Relaxed point defects in OsCa15O16 (Cmmm)

Each is one defect in a periodic cell, named by the atoms that it adds and removes. Nearby atoms may have rearranged, and its site needn't be the most stable one. Unless it was free, the lattice is the bulk crystal's, which may come from another functional.

Os in place of one O atom (Ca30O31Os3, charge +4, atomic moments summing to 1.7 μB), loosely relaxed in r2SCAN:
64
Lattice="0 0 -9.5019 -6.7472 -6.6934 0 -6.7472 6.6934 0" pbc="T T T"
O -6.784 -1.748 -9.5
O -10.211 -1.58 -9.488
Ca -5.239 -0.003 -9.499
O -10.36 1.49 -9.477
O -3.349 -1.481 -9.388
Os -11.669 -0.024 -9.439
Os -2.269 0.264 -8.91
O -8.445 -3.382 -7.18
O -5.075 -3.37 -7.181
O -11.741 0.001 -7.25
O -8.444 3.384 -7.192
O -5.067 3.375 -7.155
Ca -6.693 5.022 -7.185
Ca -6.719 -5.013 -7.128
Ca -10.101 -1.657 -7.116
Ca -6.763 -1.666 -7.104
O -1.732 -0.072 -7.056
O -8.434 0.005 -7.148
O -5.043 0.017 -7.132
Ca -10.099 1.675 -7.115
Ca -6.769 1.683 -7.11
Ca -3.443 -1.73 -7.011
Ca -3.489 1.782 -6.934
O -6.71 -5.03 -4.855
Ca -8.433 -3.307 -4.773
Ca -5.021 -3.309 -4.766
O -10.128 -1.656 -4.756
Ca -11.768 0 -4.823
Ca -8.423 3.341 -4.773
Ca -5.049 3.341 -4.754
O -6.705 5.041 -4.841
O -6.734 -1.687 -4.748
O -3.341 -1.654 -4.703
Ca -8.418 0.012 -4.748
Ca -5.071 0.003 -4.719
Ca -1.653 -0.01 -4.734
O -10.134 1.676 -4.749
O -6.742 1.693 -4.748
O -3.333 1.664 -4.707
Ca -6.662 -4.847 -2.624
Ca -6.643 4.88 -2.556
O -8.411 -3.343 -2.354
Ca -10.106 -1.662 -2.398
Ca -6.739 -1.64 -2.395
Ca -3.32 -1.622 -2.364
O -8.436 0.01 -2.351
O -1.422 0.005 -2.387
Ca -10.097 1.683 -2.39
Ca -6.736 1.662 -2.392
Ca -3.322 1.659 -2.409
O -4.98 3.296 -2.391
O -4.993 -3.297 -2.331
O -5.025 0.001 -2.336
O -8.425 3.375 -2.327
O -11.808 0.005 -2.167
Os -0.38 0.132 -0.525
O -6.427 4.954 -0.205
Ca -8.499 -3.277 -0.018
Ca -5.025 -3.277 -0.008
Ca -8.426 0.021 0
O -3.493 1.623 -0.021
O -6.808 1.722 0
Ca -5.034 3.288 -0.026
Ca -8.342 3.459 -0.01

Os in place of one O atom (Ca30O31Os3, charge -2, atomic moments summing to 1.8 μB), loosely relaxed in r2SCAN:
64
Lattice="0 0 -9.5019 -6.7472 -6.6934 0 -6.7472 6.6934 0" pbc="T T T"
O -10.004 -1.747 -9.482
O -3.51 -1.734 -9.48
O -6.725 4.682 -9.487
Os -11.355 0.174 -9.176
Os -2.129 0.215 -9.101
Ca -6.737 5.063 -7.272
Ca -6.75 -5.012 -7.075
O -8.43 -3.332 -7.099
O -5.071 -3.338 -7.102
Ca -10.089 -1.696 -7.136
Ca -6.749 -1.678 -7.129
Ca -3.413 -1.703 -7.137
O -11.725 -0.082 -7.055
O -1.759 -0.093 -7.056
O -8.404 0.005 -7.12
O -5.095 0.006 -7.118
Ca -10.114 1.683 -7.127
Ca -6.752 1.704 -7.142
Ca -3.397 1.696 -7.108
O -8.451 3.347 -7.124
O -5.045 3.345 -7.126
O -6.749 -5.011 -4.819
Ca -8.454 -3.334 -4.756
Ca -5.043 -3.337 -4.753
O -10.089 -1.681 -4.762
O -6.749 -1.667 -4.755
O -3.409 -1.682 -4.765
Ca -11.797 -0.034 -4.806
Ca -5.066 0.013 -4.751
Ca -1.696 -0.04 -4.806
O -10.1 1.695 -4.777
O -3.396 1.692 -4.78
O -6.747 5.025 -4.801
Ca -8.436 0.016 -4.75
O -6.749 1.686 -4.749
Ca -8.414 3.389 -4.743
Ca -5.084 3.39 -4.742
Ca -6.749 -5.031 -2.562
O -11.728 0.013 -2.617
O -1.769 0.011 -2.619
O -8.441 -3.329 -2.412
O -5.056 -3.328 -2.41
Ca -6.75 -1.686 -2.383
O -8.413 0.007 -2.385
O -5.086 0.004 -2.389
Ca -10.153 1.657 -2.392
Ca -6.749 1.731 -2.363
Ca -3.344 1.655 -2.411
O -8.447 3.373 -2.388
O -5.048 3.368 -2.395
Ca -10.159 -1.631 -2.343
Ca -3.34 -1.631 -2.343
Ca -6.747 5.201 -2.198
O -9.989 1.701 -0.064
O -3.513 1.673 -0.099
Os -6.741 -5.921 -0.043
Ca -8.427 -3.424 -0.008
Ca -5.074 -3.413 -0.011
O -6.757 -1.717 -0.007
Ca -8.391 -0.024 -0.014
Ca -5.111 -0.033 -0.016
O -6.751 1.619 -0.002
Ca -8.455 3.386 -0.014
Ca -5.037 3.358 -0.021

Os in place of one O atom (Ca30O31Os3, charge -4), loosely relaxed in r2SCAN:
64
Lattice="0 0 -9.5019 -6.7472 -6.6934 0 -6.7472 6.6934 0" pbc="T T T"
Ca -5.084 -3.463 -9.46
O -9.91 -1.816 -9.497
Ca -4.994 3.395 -9.47
O -3.541 1.689 -9.365
Os -11.384 0.398 -8.86
Ca -6.769 5.158 -7.355
Ca -10.1 -1.703 -7.168
Ca -3.327 -1.598 -7.207
Ca -6.72 1.736 -7.173
O -8.403 -3.335 -7.089
Ca -6.737 -1.673 -7.145
O -8.389 0.03 -7.095
O -5.078 0.014 -7.113
Ca -3.298 1.63 -7.125
O -5.026 3.343 -7.096
O -8.437 3.377 -7.123
Ca -6.721 -5.022 -7.015
O -5.043 -3.251 -7.03
Ca -10.069 1.774 -7.024
O -11.72 -0.097 -6.909
O -1.735 -0.011 -6.872
O -6.748 -4.986 -4.754
Ca -8.447 -3.314 -4.767
O -10.084 -1.676 -4.754
O -3.412 -1.676 -4.751
O -6.748 -1.645 -4.754
Ca -11.819 -0.044 -4.761
Ca -5.059 0.015 -4.764
O -6.747 1.695 -4.753
O -3.401 1.711 -4.764
Ca -5.093 3.42 -4.773
O -6.748 5.014 -4.752
Ca -5.049 -3.314 -4.739
Ca -8.437 0.016 -4.742
Ca -1.678 -0.044 -4.746
O -10.095 1.711 -4.74
Ca -8.402 3.419 -4.734
O -1.776 -0.097 -2.598
O -11.761 -0.013 -2.635
Ca -6.775 -5.021 -2.493
O -8.454 -3.252 -2.475
Ca -3.424 1.77 -2.48
O -5.094 -3.334 -2.416
Ca -6.761 -1.673 -2.363
O -8.42 0.014 -2.393
O -5.107 0.029 -2.412
Ca -10.202 1.63 -2.381
O -8.47 3.341 -2.412
O -5.057 3.375 -2.384
Ca -3.395 -1.704 -2.339
Ca -10.169 -1.598 -2.3
Ca -6.776 1.735 -2.333
Ca -6.726 5.156 -2.152
Os -2.114 0.399 -0.649
O -9.957 1.688 -0.14
Os -6.75 -5.975 -0.002
Ca -8.411 -3.463 -0.046
O -3.586 -1.813 -0.01
O -6.748 -1.71 -0.003
Ca -8.429 -0.04 -0.003
Ca -5.068 -0.039 -0.001
O -6.749 1.581 -0.003
Ca -8.502 3.393 -0.04
O -6.75 4.549 -0.002

Os in place of one O atom (Ca30O31Os3, charge +1, atomic moments summing to 0.9 μB), loosely relaxed in r2SCAN:
64
Lattice="0 0 -9.5019 -6.7472 -6.6934 0 -6.7472 6.6934 0" pbc="T T T"
O -3.427 -1.704 -9.499
O -10.139 1.531 -9.453
O -3.402 1.552 -9.463
O -6.753 1.684 -9.489
Ca -5.038 3.32 -9.484
Ca -8.4 3.379 -9.48
Os -11.628 -0.09 -9.354
Os -1.921 0.009 -9.353
O -6.609 4.979 -9.393
O -11.742 -0.043 -7.217
O -1.77 -0.031 -7.229
Ca -6.753 -5.013 -7.14
O -8.444 -3.363 -7.149
O -5.058 -3.365 -7.15
Ca -10.097 -1.702 -7.131
Ca -6.75 -1.681 -7.132
Ca -3.402 -1.702 -7.132
O -8.431 -0.011 -7.122
O -5.07 -0.013 -7.124
Ca -10.109 1.661 -7.128
Ca -6.75 1.672 -7.112
Ca -3.394 1.664 -7.115
O -5.054 3.343 -7.111
O -8.436 3.355 -7.124
Ca -6.738 5.025 -7.14
O -6.75 -5.055 -4.901
Ca -8.483 -3.304 -4.805
Ca -5.014 -3.308 -4.803
O -10.139 -1.657 -4.763
O -6.75 -1.692 -4.757
O -3.359 -1.659 -4.762
Ca -11.781 -0.018 -4.773
Ca -1.719 -0.018 -4.771
Ca -8.43 0.011 -4.743
Ca -5.073 0.007 -4.743
O -10.135 1.67 -4.746
O -6.752 1.688 -4.739
O -3.366 1.669 -4.749
Ca -8.422 3.357 -4.718
Ca -5.079 3.357 -4.72
O -6.751 5.072 -4.722
Ca -6.753 -4.839 -2.747
O -8.46 -3.328 -2.429
O -5.038 -3.328 -2.428
Ca -10.128 -1.657 -2.366
Ca -6.751 -1.654 -2.383
Ca -3.37 -1.654 -2.36
O -8.43 0.012 -2.368
O -5.073 0.009 -2.368
Ca -6.75 1.7 -2.364
Ca -3.38 1.67 -2.366
O -11.745 0.023 -2.309
O -1.767 0.041 -2.317
Ca -10.126 1.666 -2.345
O -8.432 3.378 -2.322
O -5.061 3.369 -2.337
Ca -6.742 5.122 -2.244
Os -6.759 -5.72 -0.342
Ca -5.042 -3.359 -0.02
Ca -8.444 -3.347 -0.019
O -10.06 -1.71 -0.007
O -6.753 -1.707 -0.004
Ca -8.408 -0.019 0
Ca -5.115 -0.035 -0.001

Os in place of one O atom (Ca30O31Os3, charge +3, atomic moments summing to 0.9 μB), loosely relaxed in r2SCAN:
64
Lattice="0 0 -9.5019 -6.7472 -6.6934 0 -6.7472 6.6934 0" pbc="T T T"
O -10.17 -1.616 -9.49
Ca -8.423 0.009 -9.5
Ca -5.22 -0.023 -9.5
O -10.317 1.508 -9.478
O -3.454 -1.556 -9.378
Os -11.654 -0.022 -9.444
Os -2.218 0.28 -8.906
O -5.085 -3.379 -7.165
O -11.742 0.001 -7.245
O -8.439 3.38 -7.18
O -5.063 3.372 -7.159
Ca -6.689 5.026 -7.2
Ca -6.739 -5.018 -7.139
O -8.445 -3.341 -7.143
Ca -10.1 -1.654 -7.123
Ca -6.764 -1.666 -7.109
O -8.432 0.012 -7.142
O -5.052 0.023 -7.123
Ca -10.105 1.674 -7.12
Ca -6.766 1.684 -7.115
Ca -3.449 -1.73 -7.033
O -1.72 -0.098 -7.047
Ca -3.463 1.78 -6.964
O -6.714 -5.031 -4.856
Ca -8.437 -3.301 -4.773
Ca -5.02 -3.306 -4.769
O -10.129 -1.65 -4.753
Ca -11.769 0.001 -4.817
Ca -8.426 3.347 -4.767
Ca -5.045 3.341 -4.76
O -6.703 5.037 -4.836
O -6.734 -1.681 -4.747
O -3.344 -1.652 -4.699
Ca -8.418 0.016 -4.748
Ca -5.069 0.008 -4.726
Ca -1.653 -0.014 -4.732
O -10.133 1.679 -4.748
O -6.745 1.698 -4.747
O -3.331 1.663 -4.719
Ca -6.668 -4.838 -2.628
Ca -6.645 4.901 -2.533
O -8.415 -3.335 -2.366
Ca -10.105 -1.663 -2.385
Ca -6.742 -1.638 -2.391
O -8.434 0.015 -2.356
O -5.033 0.001 -2.353
O -1.416 0.018 -2.374
Ca -10.101 1.684 -2.382
Ca -6.735 1.666 -2.387
Ca -3.316 1.655 -2.409
O -4.983 3.298 -2.402
O -4.996 -3.295 -2.344
Ca -3.322 -1.615 -2.336
O -8.424 3.379 -2.329
O -11.786 0.01 -2.202
Os -0.345 0.217 -0.484
O -6.435 4.963 -0.21
O -3.516 1.587 -0.066
Ca -8.502 -3.327 -0.003
Ca -5.052 -3.314 -0.006
O -6.8 -1.758 0
O -6.814 1.724 0
Ca -5.032 3.288 -0.034
Ca -8.367 3.48 -0.002

Os in place of one O atom (Ca30O31Os3, charge -1, atomic moments summing to 0.9 μB), loosely relaxed in r2SCAN:
64
Lattice="0 0 -9.5019 -6.7472 -6.6934 0 -6.7472 6.6934 0" pbc="T T T"
Ca -8.426 -3.404 -9.501
O -3.532 -1.782 -9.48
Os -2.206 0.296 -8.966
Ca -6.688 5.095 -7.259
Ca -10.096 -1.673 -7.169
O -11.678 -0.017 -7.213
Ca -10.118 1.674 -7.159
O -8.428 3.368 -7.153
Ca -6.767 -4.989 -7.054
O -5.076 -3.364 -7.112
O -8.447 -3.314 -7.076
Ca -6.757 -1.679 -7.129
Ca -3.433 -1.72 -7.131
O -8.42 0.012 -7.135
O -5.099 0.01 -7.111
Ca -6.759 1.702 -7.14
O -5.064 3.371 -7.132
O -1.752 -0.115 -7.036
Ca -3.45 1.753 -7.024
O -6.715 -5.043 -4.802
Ca -8.448 -3.324 -4.753
O -10.108 -1.656 -4.766
O -6.745 -1.676 -4.754
O -3.398 -1.692 -4.764
Ca -11.764 -0.013 -4.771
Ca -8.42 0.015 -4.752
Ca -1.695 -0.039 -4.802
O -10.103 1.678 -4.761
O -6.75 1.696 -4.756
O -3.387 1.689 -4.756
Ca -8.411 3.391 -4.75
O -6.703 5.057 -4.792
Ca -5.034 -3.339 -4.749
Ca -5.069 0 -4.741
Ca -5.075 3.385 -4.736
Ca -6.753 -5.009 -2.551
O -1.736 -0.023 -2.64
O -8.427 -3.343 -2.423
O -5.047 -3.349 -2.404
Ca -10.104 -1.688 -2.357
Ca -6.742 -1.69 -2.379
O -11.668 -0.01 -2.351
O -8.41 0.009 -2.383
O -5.082 -0.008 -2.383
Ca -3.32 1.626 -2.416
Ca -10.111 1.68 -2.356
Ca -6.733 1.708 -2.372
O -8.414 3.38 -2.351
O -5.042 3.353 -2.404
Ca -3.338 -1.628 -2.334
Ca -6.74 5.162 -2.273
O -3.557 1.623 -0.13
Os -6.894 -5.888 -0.038
Ca -5.104 -3.438 -0.017
O -9.997 -1.789 -0.021
O -6.775 -1.713 -0.003
Ca -5.148 -0.061 -0.012
Os -11.562 -0.005 -0.007
Ca -8.426 -0.019 -0.015
O -10.113 1.602 -0.004
O -6.781 1.678 -0.004
Ca -5.005 3.321 -0.038
Ca -8.39 3.479 -0.001
O -6.469 4.897 -0.021

Os in place of one O atom (Ca30O31Os3, charge -3, atomic moments summing to 0.9 μB), relaxed in r2SCAN:
64
Lattice="0 0 -9.5019 -6.7472 -6.6934 0 -6.7472 6.6934 0" pbc="T T T"
Os -6.759 -5.927 -9.494
Ca -5.099 -3.427 -9.48
O -9.967 -1.771 -9.472
Ca -8.404 -0.031 -9.497
Ca -5.014 3.361 -9.465
O -6.722 4.604 -9.457
O -3.532 1.684 -9.374
Os -11.369 0.272 -8.968
Ca -6.797 5.13 -7.295
Ca -3.335 -1.608 -7.2
Ca -6.725 1.727 -7.156
O -8.402 -3.344 -7.091
O -5.046 -3.291 -7.064
Ca -10.068 -1.728 -7.132
Ca -6.733 -1.677 -7.137
O -8.394 0.019 -7.105
O -5.078 0.006 -7.116
Ca -3.304 1.622 -7.122
Ca -10.084 1.746 -7.067
O -5.026 3.342 -7.09
O -8.443 3.368 -7.124
Ca -6.743 -5.028 -7.008
O -11.709 -0.118 -6.988
O -1.733 -0.018 -6.874
O -6.739 -4.996 -4.754
Ca -8.443 -3.32 -4.758
Ca -5.044 -3.318 -4.755
O -10.087 -1.673 -4.755
O -6.746 -1.649 -4.756
Ca -11.809 -0.037 -4.77
Ca -5.059 0.015 -4.762
O -10.099 1.702 -4.758
O -3.397 1.709 -4.765
Ca -5.091 3.408 -4.767
O -6.739 5.02 -4.756
O -3.412 -1.68 -4.75
Ca -8.431 0.022 -4.748
Ca -1.686 -0.044 -4.736
O -6.747 1.695 -4.749
Ca -8.408 3.41 -4.738
O -1.77 -0.091 -2.571
O -11.737 0.011 -2.603
Ca -6.775 -5.005 -2.497
O -8.455 -3.245 -2.461
Ca -3.436 1.782 -2.488
O -5.09 -3.334 -2.415
Ca -6.756 -1.663 -2.374
O -8.422 0.023 -2.383
O -5.099 0.034 -2.404
Ca -10.175 1.657 -2.398
O -8.46 3.35 -2.397
O -5.063 3.391 -2.375
Ca -3.395 -1.696 -2.344
Ca -10.158 -1.603 -2.318
Ca -6.767 1.734 -2.346
Ca -6.717 5.164 -2.145
Os -2.101 0.407 -0.632
O -10.011 1.683 -0.109
Ca -8.43 -3.44 -0.046
O -3.575 -1.803 -0.016
O -6.758 -1.705 -0.005
Ca -5.069 -0.035 -0.001
O -6.757 1.601 -0.002
Ca -8.483 3.405 -0.03
